Relaxed surfaces of Co2MnTi (Fm-3m)

Miller indices refer to the conventional cell with roughly a = 5.8 Å. A slab's termination, or an adsorbate's site, needn't be the most stable one. Unless it was free, the lattice is the bulk crystal's, which may come from another functional.

A (210) slab (32 Co, 16 Mn and 16 Ti atoms, net moment 85.4 μB), relaxed in r2SCAN:
64
Lattice="5.8481 0 0 0 13.0768 0 0 0 25.1615" pbc="T T F"
Mn 0 13.018 7.363
Ti 2.924 13.007 7.467
Co 1.488 11.206 8.11
Co 4.36 11.206 8.11
Co 1.595 4.818 8.151
Co 4.253 4.818 8.151
Mn 2.924 2.722 8.625
Mn 0 9.168 8.582
Ti 0 2.714 8.667
Ti 2.924 9.166 8.663
Co 1.46 0.723 9.282
Co 4.388 0.723 9.282
Co 1.43 7.159 9.296
Co 4.418 7.159 9.296
Mn 0 5.246 9.981
Ti 2.924 5.249 10.046
Ti 0 11.778 9.972
Mn 2.924 11.791 9.989
Co 1.437 3.264 10.617
Co 4.411 3.264 10.617
Co 1.47 9.799 10.587
Co 4.378 9.799 10.587
Ti 0 7.825 11.231
Mn 2.924 7.823 11.223
Mn 0 1.307 11.277
Ti 2.924 1.308 11.267
Co 1.462 12.432 11.932
Co 4.386 12.432 11.932
Co 1.448 5.887 11.98
Co 4.4 5.887 11.98
Ti 0 3.93 12.604
Mn 2.924 3.925 12.601
Mn 0 10.459 12.56
Ti 2.924 10.454 12.558
Co 1.462 1.953 13.229
Co 4.386 1.953 13.229
Co 1.476 8.497 13.181
Co 4.372 8.497 13.181
Ti 0 -0.001 13.894
Mn 2.924 0 13.884
Mn 0 6.561 13.938
Ti 2.924 6.56 13.931
Co 1.487 11.121 14.544
Co 4.361 11.121 14.544
Co 1.454 4.585 14.574
Co 4.394 4.585 14.574
Ti 0 9.135 15.115
Mn 0 2.593 15.173
Ti 2.924 2.607 15.19
Mn 2.924 9.138 15.181
Co 1.464 0.585 15.88
Co 4.384 0.585 15.88
Co 1.494 7.226 15.866
Co 4.354 7.226 15.866
Ti 0 5.219 16.498
Mn 0 11.663 16.536
Ti 2.924 11.671 16.494
Mn 2.924 5.217 16.579
Co 1.329 9.566 17.011
Co 4.519 9.566 17.011
Co 1.436 3.178 17.052
Co 4.412 3.178 17.052
Ti 0 1.378 17.694
Mn 2.924 1.367 17.799
